Relaxed surfaces of PtZn4 (P213)

Miller indices refer to the conventional cell with roughly a = 6.6 Å. A slab's termination, or an adsorbate's site, needn't be the most stable one. Unless it was free, the lattice is the bulk crystal's, which may come from another functional.

A (111) slab (12 Pt and 48 Zn atoms), relaxed in r2SCAN with the first 20 atoms held:
60
Lattice="9.3482 0 0 4.6741 8.0958 0 0 0 25.0831" pbc="T T F"
Zn 10.543 4.354 10.926
Zn 7.848 4.884 10.926
Zn 9.654 6.953 10.926
Zn 8.869 2.422 11.608
Zn 12.164 6.47 11.608
Zn 7.011 7.3 11.608
Pt 0 0 12.138
Zn 6.652 0.789 12.291
Zn 2.031 1.94 12.291
Zn 5.339 5.367 12.291
Zn 4.674 2.699 12.391
Pt 4.168 0.292 12.965
Pt 7.011 3.463 12.965
Pt 2.843 4.34 12.965
Zn 9.707 3.871 13.657
Zn 7.847 5.85 13.657
Zn 10.491 6.471 13.657
Zn 1.672 0 14.157
Zn 8.512 1.448 14.157
Zn 3.838 6.648 14.157
Zn 9.614 1.448 7.382
Zn 5.795 7.141 7.382
Zn 12.635 7.602 7.382
Zn 2.854 1.085 7.693
Zn 6.982 1.93 7.693
Zn 4.186 5.081 7.693
Zn 9.348 5.397 8.311
Pt 4.674 2.699 8.369
Zn 11.357 3.481 8.363
Zn 6.684 4.616 8.363
Zn 10.004 8.095 8.363
Pt 8.806 3.085 9.133
Pt 11.622 6.084 9.133
Pt 7.617 7.023 9.133
Zn 7.837 0.437 9.91
Zn 1.134 1.091 9.91
Zn 5.052 6.568 9.91
Zn 3.79 1.255 10.32
Zn 6.366 2.655 10.32
Zn 3.866 4.185 10.32
Zn 5.896 1.695 14.721
Zn 3.194 2.142 14.721
Zn 4.932 4.259 14.721
Zn 7.412 3.891 15.385
Zn 11.62 4.473 15.385
Zn 9.012 7.827 15.385
Pt 9.348 5.397 15.887
Zn 9.997 2.42 16.176
Zn 6.445 6.324 16.176
Zn 11.602 7.448 16.176
Pt 2.488 0.723 16.804
Pt 7.478 1.793 16.804
Pt 4.056 5.58 16.804
Zn 0 0 17.017
Zn 5.031 1.246 17.415
Zn 3.237 3.115 17.415
Zn 5.753 3.734 17.415
Zn 8.482 3.926 17.789
Zn 11.055 5.383 17.789
Zn 8.507 6.883 17.789

A (111) slab (12 Pt and 48 Zn atoms), relaxed in r2SCAN with the first 20 atoms held:
60
Lattice="9.3482 0 0 4.6741 8.0958 0 0 0 24.9873" pbc="T T F"
Zn 7.49 3.771 10.926
Zn 11.685 4.601 10.926
Zn 8.869 7.819 10.926
Pt 9.348 5.397 11.456
Zn 10.013 2.668 11.609
Zn 6.652 6.186 11.609
Zn 11.379 7.338 11.609
Zn 0 0 11.709
Pt 2.337 0.765 12.283
Pt 7.517 1.642 12.283
Pt 4.168 5.689 12.283
Zn 5.033 1.172 12.975
Zn 3.173 3.151 12.975
Zn 5.816 3.773 12.975
Zn 8.512 3.949 13.475
Zn 11.02 5.397 13.475
Zn 8.512 6.846 13.475
Zn 9.654 1.556 14.061
Zn 5.869 7.053 14.061
Zn 12.522 7.583 14.061
Zn 8.811 2.34 7.149
Zn 12.264 6.461 7.149
Zn 6.969 7.39 7.149
Zn 6.633 0.753 7.746
Zn 2.01 1.975 7.746
Zn 4.674 2.699 7.694
Zn 5.38 5.368 7.746
Pt 0 0 7.785
Pt 4.15 0.321 8.475
Pt 6.996 3.434 8.475
Pt 2.877 4.342 8.475
Zn 9.72 3.896 9.026
Zn 7.862 5.826 9.026
Zn 10.462 6.469 9.026
Zn 1.703 0.042 9.708
Zn 8.46 1.454 9.708
Zn 3.859 6.6 9.708
Zn 5.833 1.68 10.231
Zn 3.212 2.204 10.231
Zn 4.977 4.212 10.231
Zn 2.842 0.993 14.748
Zn 7.067 1.965 14.748
Zn 4.113 5.138 14.748
Pt 4.674 2.699 15.195
Zn 11.192 3.455 15.343
Zn 6.744 4.772 15.343
Zn 10.109 7.965 15.343
Zn 9.348 5.397 15.434
Pt 8.834 2.852 16.38
Pt 11.809 6.224 16.38
Pt 7.402 7.115 16.38
Zn 7.896 0.484 16.83
Zn 1.145 1.015 16.83
Zn 4.981 6.596 16.83
Zn 3.968 1.195 17.173
Zn 6.33 2.839 17.173
Zn 3.725 4.062 17.173
Zn 10.47 4.41 17.726
Zn 7.933 4.919 17.726
Zn 9.642 6.862 17.726

A (110) slab (12 Pt and 48 Zn atoms), relaxed in r2SCAN:
60
Lattice="6.6102 0 0 0 9.3482 0 0 0 27.5781" pbc="T T F"
Zn 5.019 7.364 7.359
Zn 3.034 9.133 7.381
Zn 3.683 2.406 7.462
Zn 2.596 6.532 7.579
Pt 4.445 4.818 7.706
Pt 5.351 0.544 8.11
Zn 1.27 1.418 8.177
Zn 0.163 5.683 8.249
Zn 0.758 8.212 8.18
Zn 5.967 3.043 8.775
Zn 2.273 4.075 8.876
Zn 4.189 8.209 9.768
Zn 3.758 1.539 10.013
Zn 4.537 5.582 10.051
Pt 2.033 6.612 10.164
Zn 6.392 0.433 10.362
Pt 1.381 2.352 10.682
Zn 0.39 4.7 10.719
Zn 6.316 7.303 11.111
Zn 2.11 9.026 11.127
Zn 5.422 2.687 11.746
Zn 2.964 4.365 11.704
Pt 4.688 0.008 12.214
Zn 3.626 7.015 12.167
Zn 3.012 1.886 12.598
Pt 5.319 5.129 12.625
Zn 0.42 0.886 12.938
Zn 1.299 6.129 12.917
Zn 0.91 3.511 13.227
Zn 5.831 7.621 13.756
Zn 2.526 8.739 13.822
Zn 4.215 3.5 14.351
Zn 3.725 6.125 14.64
Zn 4.604 0.883 14.661
Pt 2.014 1.882 14.953
Zn 6.318 5.125 14.98
Pt 1.383 7.003 15.364
Zn 0.321 9.344 15.411
Zn 2.117 4.324 15.833
Zn 6.269 2.646 15.874
Zn 5.415 7.333 16.451
Zn 3.011 9.056 16.467
Zn 3.695 2.311 16.859
Pt 4.686 4.659 16.896
Zn 3.087 6.578 17.216
Pt 5.338 0.399 17.414
Zn 1.232 1.429 17.527
Zn 0.453 5.472 17.566
Zn 0.884 8.151 17.81
Zn 5.578 2.936 18.702
Zn 2.661 3.968 18.803
Zn 3.468 1.328 19.329
Zn 4.575 5.593 19.401
Zn 4.063 8.148 19.399
Pt 2.046 6.467 19.468
Pt 1.14 2.193 19.872
Zn 5.901 0.479 19.999
Zn 0.378 4.605 20.116
Zn 6.339 7.226 20.197
Zn 1.713 8.996 20.219

A (100) slab (8 Pt and 32 Zn atoms), relaxed in r2SCAN with the first 15 atoms held:
40
Lattice="6.6102 0 0 0 6.6102 0 0 0 27.4393" pbc="T T F"
Zn 1.278 2.967 11.598
Zn 2.967 0.845 12.031
Pt 5.316 2.011 12.047
Zn 3.643 4.15 12.78
Pt 1.295 5.316 12.763
Zn 5.332 6.273 13.213
Zn 0.845 1.278 13.72
Zn 6.271 3.644 13.719
Zn 4.15 2.027 14.396
Zn 2.966 6.271 14.397
Zn 2.027 3.643 14.903
Zn 0.338 5.765 15.336
Pt 4.6 4.6 15.352
Pt 2.011 1.295 16.068
Zn 6.273 2.46 16.085
Zn 0.135 4.457 7.665
Zn 2.398 5.777 7.831
Zn 4.41 1.975 8.112
Zn 2.285 3.311 8.1
Zn 6.448 0.21 8.299
Pt 4.53 4.609 8.741
Pt 2.148 1.106 9.357
Zn 6.518 2.546 9.38
Zn 4.59 0.238 10.057
Zn 3.593 2.962 10.471
Zn 2.487 5.285 10.47
Zn 5.801 4.544 11.035
Zn 0.399 0.36 11.059
Zn 4.608 0.376 16.563
Zn 3.682 2.908 17.05
Zn 2.538 5.403 16.968
Zn 5.913 4.562 17.613
Zn 0.426 0.324 17.763
Zn 1.267 2.756 18.252
Pt 5.292 1.958 18.784
Pt 1.486 5.101 19.234
Zn 3.485 0.133 19.298
Zn 3.546 3.721 19.593
Zn 6.105 6.505 20.077
Zn 6.136 3.861 20.209

A (201) slab (16 Pt and 64 Zn atoms), relaxed in r2SCAN:
80
Lattice="6.6102 0 0 0 14.7808 0 0 0 26.0964" pbc="T T F"
Zn 3.573 2.866 7.329
Zn 5.998 2.226 7.628
Zn 3.149 5.74 7.713
Zn 2.77 8.309 7.708
Pt 1.279 3.887 7.779
Zn 0.761 6.483 7.782
Zn 4.059 0.359 7.857
Zn 1.648 1.182 7.913
Zn 5.463 4.805 7.854
Zn 4.796 10.02 8.072
Zn 0.472 9.036 8.283
Pt 5.047 7.384 8.419
Zn 2.397 10.889 8.381
Zn 4.475 12.57 8.413
Pt 2.108 13.556 8.831
Zn 6.323 14.499 9.05
Zn 0.15 11.785 9.292
Zn 3.054 3.9 9.587
Pt 4.851 2.086 9.912
Zn 0.296 3.753 10.108
Zn 3.719 8.747 10.216
Zn 3.812 14.593 10.417
Zn 4.256 6.124 10.537
Zn 6.406 7.813 10.549
Pt 1.389 9.815 10.662
Zn 3.175 11.931 10.746
Zn 1.404 14.015 11.295
Zn 5.514 10.385 11.384
Pt 5.517 12.94 11.377
Zn 2.723 1.979 11.474
Zn 6.028 0.82 11.721
Zn 2.13 7.3 11.726
Zn 4.709 3.789 11.783
Pt 2.182 4.711 11.771
Zn 6.446 5.758 12.157
Zn 3.165 9.947 12.491
Zn 1.056 11.67 12.511
Pt 4.83 8.012 12.637
Zn 0.483 3.03 12.672
Zn 3.834 14.561 13.005
Zn 0.529 9.088 13.092
Zn 3.789 5.839 13.425
Pt 1.525 0.857 13.459
Zn 4.361 11.98 13.585
Zn 6.47 13.702 13.605
Zn 3.141 3.11 13.94
Pt 5.487 4.158 14.325
Zn 1.404 5.079 14.313
Zn 5.435 1.568 14.371
Zn 2.723 8.049 14.375
Zn 6.028 6.89 14.623
Pt 2.212 10.71 14.719
Zn 2.209 13.265 14.713
Zn 4.71 9.634 14.801
Zn 6.48 11.719 15.351
Pt 4.694 13.835 15.435
Zn 3.101 1.055 15.548
Zn 0.951 2.744 15.559
Zn 0.507 9.056 15.679
Zn 0.413 0.121 15.881
Zn 3.601 5.116 15.989
Pt 1.546 6.783 16.184
Zn 6.359 4.968 16.51
Zn 3.455 11.865 16.804
Zn 3.017 9.15 17.046
Pt 5.413 10.093 17.265
Pt 1.742 1.484 17.678
Zn 1.17 11.079 17.684
Zn 5.702 12.76 17.715
Zn 3.777 14.613 17.814
Zn 1.49 13.63 18.025
Zn 2.158 4.064 18.242
Zn 4.953 7.686 18.183
Zn 0.754 8.509 18.24
Zn 4.066 2.386 18.315
Pt 4.584 4.982 18.317
Zn 6.075 0.559 18.388
Zn 6.454 3.128 18.383
Zn 2.692 6.643 18.468
Zn 0.268 6.002 18.768

A (221) slab (20 Pt and 80 Zn atoms), relaxed in r2SCAN with the first 32 atoms held:
100
Lattice="9.3482 0 0 4.6741 14.0223 0 0 0 25.0929" pbc="T T F"
Pt 9.348 8.4 10.482
Zn 8.512 1.324 10.616
Zn 9.707 12.539 10.891
Pt 4.168 8.907 11.198
Zn 10.013 5.816 11.373
Zn 4.195 2.797 11.517
Zn 4.98 13.204 11.831
Zn 8.512 10.344 12.031
Zn 9.348 3.276 12.194
Zn 6.705 2.519 12.305
Pt 7.517 5.012 12.3
Zn 5.816 7.251 12.386
Zn 11.02 8.95 12.425
Zn 12.522 11.212 12.394
Zn 11.685 13.722 12.393
Pt 2.337 4.168 12.539
Zn 5.869 10.702 12.538
Zn 1.978 1.411 12.619
Zn 3.173 6.652 12.556
Zn 7.49 12.924 12.618
Pt 4.674 0.61 12.686
Zn 8.512 7.556 12.819
Zn 5.033 4.749 13.094
Pt 8.842 1.117 13.402
Zn 10.013 12.048 13.576
Zn 4.195 9.029 13.72
Zn 9.654 5.413 14.034
Zn 3.838 2.553 14.234
Zn 9.348 9.508 14.398
Zn 6.705 8.751 14.509
Pt 7.517 11.244 14.503
Zn 7.848 3.422 14.597
Zn 8.889 3.891 6.915
Zn 5.009 0.665 7.675
Zn 4.8 4.771 7.681
Zn 9.745 6.132 7.662
Zn 2.41 1.193 7.822
Zn 2.052 3.943 7.784
Zn 7.573 0.264 7.944
Zn 12.858 11.352 7.928
Zn 6.714 2.737 8.008
Pt 2.906 6.444 7.986
Zn 5.453 7.203 8.001
Pt 7.254 5.373 8.135
Zn 7.917 7.96 8.141
Zn 10.517 8.519 8.083
Zn 6.065 9.899 8.154
Zn 10.466 12.283 8.206
Zn 8.011 12.843 8.155
Pt 9.42 1.955 8.321
Zn 3.692 8.911 8.319
Zn 8.718 10.375 8.822
Pt 4.184 2.711 8.962
Zn 5.424 13.518 9.042
Zn 8.679 3.987 9.785
Zn 3.081 4.917 10.101
Zn 11.278 10.291 10.057
Zn 4.757 11.07 10.104
Pt 12.243 12.824 10.097
Zn 5.865 1.021 10.235
Zn 1.716 2.578 10.22
Zn 6.003 4.286 10.234
Zn 11.714 7.421 10.23
Zn 7.504 6.593 10.331
Pt 7.133 11.834 10.312
Zn 3.172 0.408 10.419
Zn 6.704 9.062 10.568
Zn 5.883 13.525 14.519
Zn 7.112 6.048 14.612
Zn 1.203 2.905 14.68
Zn 2.871 5.184 14.742
Pt 11.723 10.498 14.704
Zn 11.294 7.658 14.81
Zn 12.53 12.959 14.789
Zn 6.137 1.213 14.854
Zn 8.459 13.727 14.886
Pt 4.775 6.888 14.997
Zn 5.006 10.997 15.041
Zn 5.327 4.299 15.863
Pt 8.872 7.385 15.934
Zn 9.081 1.173 16.012
Zn 10.027 11.685 16.508
Pt 2.637 3.62 16.702
Zn 3.899 8.665 16.715
Pt 5.047 12.876 16.839
Zn 2.343 1.01 16.913
Pt 7.099 2.596 16.855
Zn 7.865 5.091 16.89
Zn 10.417 5.684 16.939
Zn 6.431 7.86 16.858
Zn 10.686 9.13 16.871
Zn 8.18 9.789 16.855
Pt 4.917 0.125 17.012
Zn 3.599 6.024 17.096
Zn 12.535 11.143 17.147
Zn 7.59 12.411 17.071
Zn 9.568 3.229 17.392
Zn 12.045 13.885 17.381
Zn 5.804 10.457 17.481
Zn 4.674 2.52 17.612
